Relaxed point defects in Si2BAs (I-42d)

Each is one defect in a periodic cell, named by the atoms that it adds and removes. Nearby atoms may have rearranged, and its site needn't be the most stable one. Unless it was free, the lattice is the bulk crystal's, which may come from another functional.

Be in place of one B atom (As12B11BeSi24, charge +1, atomic moments summing to 1.1 μB), loosely relaxed in r2SCAN:
48
Lattice="2.5426 -7.6278 -5.0219 2.5426 7.6278 -5.0219 7.6278 -2.5426 5.0219" pbc="T T T"
B 5.116 -2.586 -7.474
As 7.653 -0.013 -7.491
B 5.075 2.601 -7.477
Si 3.804 -3.534 -6.251
Si 3.823 1.6 -6.252
Si 6.377 -1.589 -6.247
As 5.079 -5.118 -5
B 7.645 -2.551 -4.999
B 2.544 -2.543 -5.025
As 5.106 0.007 -5.022
B 7.62 2.539 -5.024
B 2.541 2.554 -5.015
Si 6.676 -3.814 -3.766
Si 3.527 -1.28 -3.796
Si 8.595 -1.266 -3.763
Si 6.675 1.276 -3.761
Si 3.507 3.813 -3.763
Si 3.524 -6.315 -3.62
Si 11.707 -3.878 -3.628
B 2.582 0.004 -2.563
B 7.632 -5.091 -2.508
As 5.088 -2.541 -2.511
As 10.164 -2.521 -2.468
B 7.637 0.006 -2.509
As 5.085 2.544 -2.5
Si 1.317 -1.036 -1.401
Si 6.361 -6.037 -1.252
Si 6.363 -0.957 -1.27
Si 3.812 0.951 -1.267
Si 8.907 0.963 -1.256
Si 6.353 4.142 -1.266
Si 3.82 -4.106 -1.238
Si 8.889 -4.133 -1.248
As 7.634 -7.636 -0.012
As 2.522 -2.529 -0.011
As 7.622 -2.542 -0.003
B 5.088 0.004 -0.017
As 7.645 2.567 -0.009
Si 9.217 -6.37 1.233
Si 6.023 -3.812 1.226
Si 4.099 -1.251 1.207
Si 9.216 -1.275 1.23
Si 6.036 1.281 1.235
B 5.021 -2.548 2.438
As 7.606 -5.112 2.455
As 7.63 0.011 2.479
Si 6.266 -1.547 3.629
Be 7.639 -2.513 4.992

Be in place of one B atom (As24B23BeSi48, charge -1), relaxed in r2SCAN:
96
Lattice="-7.6278 -7.6278 -5.0219 7.6278 -7.6278 -5.0219 5.0852 -5.0852 10.0437" pbc="T T T"
Si 0.971 -13.922 -8.726
B -0.008 -12.668 -7.489
Si -1.273 -13.671 -6.274
Si 1.26 -11.742 -6.253
B 2.525 -12.727 -5.021
As 5.067 -10.182 -5.004
As -0.004 -10.149 -5.004
B -2.551 -7.626 -5.021
Be 7.624 -7.629 -5.021
Si 3.502 -16.519 -3.778
Si 1.58 -13.996 -3.767
Si 3.477 -11.451 -3.781
Si -1.592 -11.436 -3.765
Si -3.512 -8.899 -3.77
Si 1.585 -8.888 -3.759
Si -1.592 -6.352 -3.769
Si 3.503 -6.357 -3.772
Si 6.647 -8.962 -3.7
B 2.537 -15.261 -2.511
As -0.004 -12.712 -2.513
As 5.081 -12.714 -2.526
B -2.549 -10.166 -2.51
B 2.541 -10.17 -2.513
B 7.623 -10.218 -2.462
As -5.076 -7.619 -2.493
As -0.001 -7.618 -2.508
As 5.07 -7.638 -2.493
B -2.543 -5.075 -2.513
B 2.546 -5.087 -2.513
Si 3.821 -14.304 -1.269
Si -3.822 -11.122 -1.256
Si 1.27 -11.124 -1.261
Si -1.273 -9.208 -1.259
Si 8.897 -9.222 -1.254
Si -3.813 -6.038 -1.256
Si 1.269 -6.033 -1.256
Si -1.271 -4.118 -1.256
Si 1.259 -16.204 -1.248
Si 6.344 -11.153 -1.238
Si 3.803 -9.21 -1.248
Si 3.821 -4.143 -1.246
B 5.077 -15.265 -0.001
As -2.543 -12.704 -0.004
As 2.556 -12.715 -0.022
As 7.603 -12.74 0
B 0 -10.165 -0.007
B 5.074 -10.175 0.004
B 10.165 -10.17 0.001
As -2.536 -7.612 -0.003
As 2.531 -7.626 0.007
As 7.623 -7.635 -0.002
B 0.001 -5.077 0
B 5.092 -5.095 0.006
As 2.551 -2.553 -0.02
Si 0.972 -13.981 1.228
Si 9.189 -11.451 1.228
Si -0.949 -11.439 1.246
Si 4.121 -16.535 1.253
Si 6.033 -14.005 1.263
Si 4.124 -11.449 1.254
Si 0.947 -8.896 1.257
Si 6.037 -8.903 1.253
Si -0.948 -6.353 1.255
Si 4.128 -6.359 1.257
Si 0.953 -3.803 1.253
As 2.536 -15.262 2.508
As 7.628 -15.267 2.518
B 0.043 -12.711 2.462
B 5.078 -12.723 2.508
B 10.122 -12.715 2.466
As -2.551 -10.16 2.484
As 2.537 -10.173 2.511
As 7.624 -10.173 2.509
B -0.007 -7.631 2.516
B 5.085 -7.63 2.507
As 2.54 -5.084 2.506
Si -1.219 -13.687 3.696
Si 11.382 -11.739 3.697
Si 3.802 -13.67 3.765
Si 8.898 -13.672 3.764
Si 1.263 -11.756 3.765
Si 6.353 -11.767 3.757
Si -1.277 -8.596 3.77
Si 3.814 -8.585 3.759
Si 1.271 -6.676 3.762
Si 6.349 -6.667 3.763
B 7.625 -12.714 5.019
As 0.018 -10.157 5.045
As 5.085 -10.18 5.01
As 10.155 -10.161 5.004
B 2.557 -7.615 5.013
B 7.613 -7.621 5.017
Si 1.604 -8.883 6.265
Si 6.664 -8.908 6.266
Si 3.499 -6.348 6.27
As 5.094 -7.641 7.509

Be in place of one B atom (As24B23BeSi48, atomic moments summing to 0.6 μB), loosely relaxed in r2SCAN:
96
Lattice="-7.6278 -7.6278 -5.0219 7.6278 -7.6278 -5.0219 5.0852 -5.0852 10.0437" pbc="T T T"
Si 0.948 -13.895 -8.681
B -0.019 -12.65 -7.469
Si -1.274 -13.661 -6.249
Si 1.269 -11.726 -6.238
B 2.539 -12.716 -5.014
As 5.094 -10.17 -5.003
As -0.006 -10.148 -4.998
B 2.547 -7.629 -5.023
Si 3.5 -16.507 -3.782
Si 1.584 -13.983 -3.76
Si -1.596 -11.437 -3.76
Si 3.496 -11.444 -3.763
Si -3.52 -8.893 -3.778
Si 1.59 -8.886 -3.757
Si -1.594 -6.354 -3.771
Si 3.512 -6.365 -3.77
Si 6.671 -8.977 -3.647
B 2.543 -15.254 -2.511
As -0.004 -12.711 -2.508
As 5.087 -12.716 -2.512
B -2.558 -10.16 -2.515
B 2.546 -10.166 -2.509
As -5.096 -7.627 -2.496
As -0.005 -7.62 -2.512
As 5.086 -7.633 -2.48
B -2.551 -5.078 -2.516
B 2.548 -5.093 -2.517
B 7.634 -10.239 -2.442
Si 1.262 -16.201 -1.258
Si 3.819 -14.301 -1.262
Si -3.818 -11.12 -1.258
Si 1.272 -11.123 -1.26
Si -1.28 -9.207 -1.265
Si -3.816 -6.033 -1.255
Si 1.271 -6.041 -1.258
Si -1.274 -4.125 -1.254
Si 6.349 -11.161 -1.218
Si 3.806 -9.213 -1.238
Si 8.896 -9.223 -1.238
Si 3.813 -4.143 -1.249
As 2.536 -17.779 -0.011
B 5.081 -15.259 0.006
As 2.555 -12.713 -0.016
As 7.615 -12.739 0.02
B -5.079 -10.167 0.004
B -0.002 -10.161 -0.014
B 5.079 -10.175 0.013
As -2.542 -7.613 -0.011
As 2.533 -7.627 0.011
As 7.626 -7.633 0.009
B 0 -5.084 -0.002
B 5.078 -5.088 0.014
As 2.536 -2.556 -0.018
Be 0.003 -0.018 0.001
Si 0.966 -13.986 1.225
Si -0.951 -11.437 1.233
Si 9.2 -11.436 1.238
Si 4.118 -16.513 1.267
Si 6.034 -13.999 1.271
Si 4.123 -11.446 1.262
Si 0.945 -8.899 1.257
Si 6.036 -8.903 1.261
Si -0.954 -6.353 1.254
Si 4.123 -6.358 1.263
Si 0.953 -3.822 1.261
As 2.529 -15.252 2.516
As 7.632 -15.259 2.525
B 0.031 -12.707 2.458
B 5.08 -12.72 2.513
B 10.143 -12.72 2.477
As 2.53 -10.174 2.512
As 7.626 -10.173 2.511
As -2.538 -10.139 2.47
B -0.009 -7.628 2.511
B 5.079 -7.631 2.511
As 2.541 -5.083 2.514
Si -1.231 -13.729 3.661
Si 11.403 -11.677 3.676
Si 3.805 -13.666 3.77
Si 8.911 -13.668 3.776
Si 1.254 -11.759 3.767
Si 6.356 -11.767 3.761
Si -1.277 -8.582 3.77
Si 3.808 -8.589 3.761
Si 1.263 -6.669 3.763
Si 6.345 -6.67 3.762
B 2.529 -12.709 5.02
As -0.018 -10.17 5.032
As 5.083 -10.185 5.005
B 2.536 -7.628 5.009
B 7.615 -7.625 5.01
As 5.08 -5.08 5.016
Si 1.586 -8.89 6.274
Si 6.673 -8.919 6.254
Si 3.49 -6.357 6.26
As 5.08 -7.663 7.485

One Si vacancy (As16B16Si31), relaxed in r2SCAN:
63
Lattice="-10.1704 0 0 5.0852 5.0852 10.0437 0 20.3407 20.0875" pbc="T T T"
Si -4.142 1.271 1.255
Si -8.825 3.543 3.803
Si -3.832 3.486 3.755
B -2.569 2.557 5.046
Si -6.66 3.812 6.267
Si -1.574 3.816 6.288
Si -3.486 6.354 6.279
B -2.507 5.108 7.538
B 2.516 5.07 7.508
As -0.007 7.623 7.559
Si -6.375 6.072 8.732
Si -1.317 6.101 8.867
As 2.556 7.617 10.051
As -2.695 7.566 10.19
Si -0.984 8.857 11.239
Si -6.02 8.922 11.255
Si -9.23 11.442 11.299
Si -4.112 11.442 11.299
B -0.014 7.622 12.54
As -2.503 10.183 12.541
As 2.54 10.164 12.555
B -10.159 12.718 12.564
B -5.056 12.7 12.573
B 4.919 7.891 12.784
Si -6.345 11.755 13.803
Si -1.26 11.77 13.821
Si -8.886 13.667 13.815
Si -3.747 13.696 13.78
As 0.011 10.173 15.064
As 5.08 10.183 15.074
B -7.611 12.711 15.068
B -2.535 12.716 15.078
As -5.054 15.24 15.066
Si -3.503 11.463 16.324
Si -6.652 13.984 16.325
Si -1.567 13.984 16.317
Si -8.588 16.506 16.318
As 0.031 12.728 17.576
B -7.621 15.253 17.564
B -2.526 15.258 17.575
As -5.074 17.796 17.578
As -0.005 17.785 17.568
Si -3.801 14.301 18.827
Si -6.345 16.199 18.822
Si -1.259 16.213 18.84
Si 1.339 14.273 18.863
B -0.166 20.078 19.859
B -5.074 15.251 20.078
B 0.03 15.268 20.069
As -7.588 17.785 20.101
As -2.545 17.804 20.087
B -5.099 20.346 20.102
Si -0.935 19.047 21.388
Si -6.069 19.112 21.403
As -7.781 20.403 22.452
As -2.529 20.352 22.591
Si -6.403 21.868 23.775
Si -1.289 21.897 23.911
As -5.093 20.345 25.083
B -7.592 22.86 25.104
Si 1.599 21.614 26.363
Si -3.74 24.425 28.839
Si 1.254 24.483 28.887
